Relaxed point defects in RbTaO3 (R3m)

Each is one defect in a periodic cell, named by the atoms that it adds and removes. Nearby atoms may have rearranged, and its site needn't be the most stable one. Unless it was free, the lattice is the bulk crystal's, which may come from another functional.

O in place of one Rb atom (O37Rb11Ta12, charge +2, atomic moments summing to 0.9 μB), loosely relaxed in r2SCAN:
60
Lattice="-5.7212 6.6062 -4.68 2.8606 8.2578 4.68 5.7212 6.6062 -4.68" pbc="T T T"
O 1.412 12.352 -7.074
Ta 2.909 8.319 -5.853
Ta -0.016 13.066 -5.776
O -1.505 9.032 -4.754
O 1.381 14.016 -4.824
O 2.849 16.515 -4.775
O 1.41 9.053 -4.739
O 4.227 9.151 -4.746
O -0.022 11.509 -4.738
Rb 2.819 11.58 -4.737
O -5.109 7.61 -4.001
Ta 2.987 14.803 -3.582
Ta -2.892 5.04 -3.505
Ta 0.025 9.89 -3.493
Ta 5.566 10.197 -3.539
O 5.763 8.102 -2.805
O 4.284 5.731 -2.405
O -1.461 5.774 -2.416
O 1.428 5.783 -2.399
O -0.009 8.245 -2.416
Rb -2.843 8.273 -2.383
Rb 2.891 8.259 -2.373
O -1.436 10.715 -2.415
O 1.385 10.699 -2.419
O 4.236 10.736 -2.38
Rb -0.001 13.189 -2.378
O 2.84 13.208 -2.443
Rb 5.736 13.26 -2.354
O 1.43 15.66 -2.442
O 4.267 15.655 -2.439
Rb 2.875 18.133 -2.401
Ta 0.096 6.666 -1.285
Ta 0.152 16.428 -1.338
Ta -2.8 11.589 -1.143
Ta 2.813 11.592 -1.074
Rb 2.846 4.909 -0.054
O -0.017 4.966 -0.095
O -1.425 7.416 -0.088
O 1.396 7.412 -0.086
O 4.317 7.403 -0.133
O 2.842 9.913 -0.06
Rb 5.719 9.888 -0.082
O -1.459 12.373 -0.076
O 1.411 12.377 -0.058
O 4.261 12.374 -0.074
O 7.131 12.355 -0.068
O 0.001 14.832 -0.079
Rb 2.883 14.847 -0.068
Rb 0.008 9.92 -0.021
O 5.726 14.855 -0.038
O 1.171 2.146 0.051
Ta 5.825 13.268 1.084
Ta 2.855 8.259 1.253
O 1.34 4.078 2.211
O 2.844 6.576 2.243
O 4.281 9.036 2.262
O 1.444 9.072 2.299
O -0.02 11.544 2.284
O 5.669 11.499 2.323
Rb 2.874 11.561 2.293
